Relaxed crystal structures

LiMo2B6 (P6/mmm), relaxed in r2SCAN:
{"group": "P6/mmm", "cell": {"a": 5.238, "c": 3.187}, "sites": [["Li", "1a", 0, 0, 0], ["Mo", "2c", "1/3", "2/3", 0], ["B", "6k", 0.3296, 0, 0.5]]}

LiMoIr6 (P-6m2), relaxed in r2SCAN:
{"group": "P-6m2", "cell": {"a": 5.461, "c": 4.335}, "sites": [["Li", "1c", "1/3", "2/3", 0], ["Mo", "1f", "2/3", "1/3", 0.5], ["Ir", "3j", 0.8353, 0.1647, 0], ["Ir", "3k", 0.1713, 0.8287, 0.5]]}

LiIr3 (P63/mmc), relaxed in r2SCAN:
{"group": "P6_3/mmc", "cell": {"a": 5.381, "c": 4.301}, "sites": [["Li", "2c", "1/3", "2/3", 0.25], ["Ir", "6h", 0.8291, 0.6582, 0.25]]}

Mo2Ir6B (P-3m1), relaxed in r2SCAN:
{"group": "P-3m1", "cell": {"a": 5.649, "c": 4.499}, "sites": [["B", "1a", 0, 0, 0], ["Mo", "2d", "1/3", "2/3", 0.2422], ["Ir", "6i", 0.8219, 0.1781, 0.2597]]}

LiMoIr6 (Pmm2), relaxed in r2SCAN:
{"group": "Pmm2", "cell": {"a": 2.723, "b": 8.692, "c": 4.757}, "sites": [["Li", "1a", 0, 0, 0], ["Ir", "1c", 0.5, 0, 0.5149], ["Ir", "2g", 0, 0.2483, 0.3229], ["Ir", "2h", 0.5, 0.2527, 0.8204], ["Mo", "1d", 0.5, 0.5, 0.5018], ["Ir", "1b", 0, 0.5, 0.0039]]}

LiMoRh6 (P-6m2), relaxed in r2SCAN:
{"group": "P-6m2", "cell": {"a": 5.417, "c": 4.295}, "sites": [["Li", "1c", "1/3", "2/3", 0], ["Mo", "1f", "2/3", "1/3", 0.5], ["Rh", "3j", 0.8345, 0.1655, 0], ["Rh", "3k", 0.1695, 0.8305, 0.5]]}

LiMoIr6 (P4/mmm), relaxed in r2SCAN:
{"group": "P4/mmm", "cell": {"a": 5.419, "c": 3.803}, "sites": [["Li", "1a", 0, 0, 0], ["Mo", "1c", 0.5, 0.5, 0], ["Ir", "2f", 0, 0.5, 0], ["Ir", "4k", 0.2495, 0.2495, 0.5]]}

LiMoIr8 (P4/m), relaxed in r2SCAN:
{"group": "P4/m", "cell": {"a": 6.045, "c": 3.859}, "sites": [["Li", "1a", 0, 0, 0], ["Mo", "1d", 0.5, 0.5, 0.5], ["Ir", "4j", 0.2013, 0.4038, 0], ["Ir", "4k", 0.6974, 0.8952, 0.5]]}

Li2Mo3Ir15 (R-3m), relaxed in PBEsol:
{"group": "R-3m", "cell": {"a": 5.402, "c": 33.033}, "sites": [["Mo", "3a", 0, 0, 0], ["Mo", "6c", 0, 0, 0.1994], ["Li", "6c", 0, 0, 0.3986], ["Ir", "9e", 0.5, 0, 0], ["Ir", "18h", 0.5008, 0.4992, 0.1999], ["Ir", "18h", 0.4998, 0.5002, 0.3998]]}

Li2Mo3Ir15 (Cmmm), relaxed in PBEsol:
{"group": "Cmmm", "cell": {"a": 27.044, "b": 5.402, "c": 3.805}, "sites": [["Mo", "2a", 0, 0, 0], ["Mo", "4g", 0.1972, 0, 0], ["Li", "4g", 0.4003, 0, 0], ["Ir", "2b", 0.5, 0, 0], ["Ir", "4g", 0.2987, 0, 0], ["Ir", "4g", 0.0994, 0, 0], ["Ir", "8q", 0.05, 0.251, 0.5], ["Ir", "8q", 0.1502, 0.2483, 0.5], ["Ir", "4f", 0.25, 0.25, 0.5]]}

Li2Mo3Ir15 (Cmcm), relaxed in PBEsol:
{"group": "Cmcm", "cell": {"a": 27.135, "b": 9.382, "c": 4.361}, "sites": [["Mo", "4c", 0, 0.33, 0.25], ["Mo", "8g", 0.1992, 0.3323, 0.25], ["Li", "8g", 0.4008, 0.3342, 0.25], ["Ir", "4c", 0, 0.8387, 0.25], ["Ir", "8g", 0.2, 0.8353, 0.25], ["Ir", "8g", 0.4002, 0.8302, 0.25], ["Ir", "8g", 0.0502, 0.585, 0.25], ["Ir", "8g", 0.1493, 0.5844, 0.25], ["Ir", "8g", 0.2503, 0.5828, 0.25], ["Ir", "8g", 0.3512, 0.5872, 0.25], ["Ir", "8g", 0.4484, 0.5852, 0.25]]}

Li2Mo3Ir15 (Cmcm), no spin, relaxed in r2SCAN:
{"group": "Cmcm", "cell": {"a": 27.245, "b": 9.423, "c": 4.378}, "sites": [["Mo", "4c", 0, 0.3297, 0.25], ["Mo", "8g", 0.1992, 0.3321, 0.25], ["Li", "8g", 0.4008, 0.3344, 0.25], ["Ir", "4c", 0, 0.8389, 0.25], ["Ir", "8g", 0.2, 0.8353, 0.25], ["Ir", "8g", 0.4002, 0.8303, 0.25], ["Ir", "8g", 0.0503, 0.5852, 0.25], ["Ir", "8g", 0.1492, 0.5846, 0.25], ["Ir", "8g", 0.2503, 0.5827, 0.25], ["Ir", "8g", 0.3512, 0.5873, 0.25], ["Ir", "8g", 0.4483, 0.5852, 0.25]]}

Li2Mo3Ir15 (C2/m), relaxed in PBEsol:
{"group": "C2/m", "cell": {"a": 9.378, "b": 27.127, "c": 7.26, "beta": 115.5}, "sites": [["Mo", "2a", 0, 0, 0], ["Mo", "4g", 0, 0.1984, 0], ["Li", "4g", 0, 0.401, 0], ["Ir", "2b", 0, 0.5, 0], ["Ir", "4g", 0, 0.2987, 0], ["Ir", "4g", 0, 0.0996, 0], ["Ir", "8j", 0.249, 0.0492, -0.0005], ["Ir", "8j", 0.2483, 0.1507, -0.0019], ["Ir", "4e", 0.25, 0.25, 0], ["Mo", "4i", 0.7776, 0, 0.3361], ["Mo", "8j", 0.779, 0.1988, 0.3385], ["Li", "8j", 0.775, 0.4006, 0.325], ["Ir", "4i", 0.2839, 0, 0.3385], ["Ir", "8j", 0.2805, 0.2002, 0.335], ["Ir", "8j", 0.2723, 0.4002, 0.3315], ["Ir", "8j", 0.0296, 0.0505, 0.3352], ["Ir", "8j", 0.0283, 0.1491, 0.3334], ["Ir", "8j", 0.0279, 0.2503, 0.3349], ["Ir", "8j", 0.0314, 0.3519, 0.3312], ["Ir", "8j", 0.0298, 0.4479, 0.3329]]}

Li2Mo3Ir15 (C2/m), relaxed in r2SCAN:
{"group": "C2/m", "cell": {"a": 9.419, "b": 27.238, "c": 7.29, "beta": 115.53}, "sites": [["Mo", "2a", 0, 0, 0], ["Mo", "4g", 0, 0.1983, 0], ["Li", "4g", 0, 0.401, 0], ["Ir", "2b", 0, 0.5, 0], ["Ir", "4g", 0, 0.2985, 0], ["Ir", "4g", 0, 0.0996, 0], ["Ir", "8j", 0.249, 0.0491, -0.0007], ["Ir", "8j", 0.2482, 0.1508, -0.0021], ["Ir", "4e", 0.25, 0.25, 0], ["Mo", "4i", 0.7775, 0, 0.3364], ["Mo", "8j", 0.779, 0.1987, 0.3389], ["Li", "8j", 0.7748, 0.4007, 0.3243], ["Ir", "4i", 0.2841, 0, 0.3386], ["Ir", "8j", 0.2805, 0.2002, 0.335], ["Ir", "8j", 0.2724, 0.4002, 0.3315], ["Ir", "8j", 0.0296, 0.0506, 0.3352], ["Ir", "8j", 0.0283, 0.1491, 0.3332], ["Ir", "8j", 0.0277, 0.2502, 0.3349], ["Ir", "8j", 0.0315, 0.3519, 0.3309], ["Ir", "8j", 0.0299, 0.4478, 0.3331]]}

Li2Mo3Ir15 (Cmmm), relaxed in r2SCAN:
{"group": "Cmmm", "cell": {"a": 27.156, "b": 5.423, "c": 3.822}, "sites": [["Mo", "2a", 0, 0, 0], ["Mo", "4g", 0.197, 0, 0], ["Li", "4g", 0.4003, 0, 0], ["Ir", "2b", 0.5, 0, 0], ["Ir", "4g", 0.2986, 0, 0], ["Ir", "4g", 0.0994, 0, 0], ["Ir", "8q", 0.05, 0.2511, 0.5], ["Ir", "8q", 0.1502, 0.2482, 0.5], ["Ir", "4f", 0.25, 0.25, 0.5]]}

Li2Mo3Ir15 (P2/m), relaxed in r2SCAN:
{"group": "P2/m", "cell": {"a": 8.547, "b": 3.843, "c": 8.581, "beta": 90.57}, "sites": [["Mo", "1a", 0, 0, 0], ["Mo", "2m", 0.79, 0, 0.3998], ["Li", "2m", 0.3993, 0, 0.2002], ["Ir", "1g", 0.5, 0, 0.5], ["Ir", "2m", 0.0946, 0, 0.3016], ["Ir", "2m", 0.6995, 0, 0.0984], ["Ir", "1f", 0, 0.5, 0.5], ["Ir", "1e", 0.5, 0.5, 0], ["Ir", "2n", 0.1989, 0.5, 0.1006], ["Ir", "2n", 0.5989, 0.5, 0.2993], ["Ir", "2n", 0.8999, 0.5, 0.1982], ["Ir", "2n", 0.2982, 0.5, 0.4036]]}
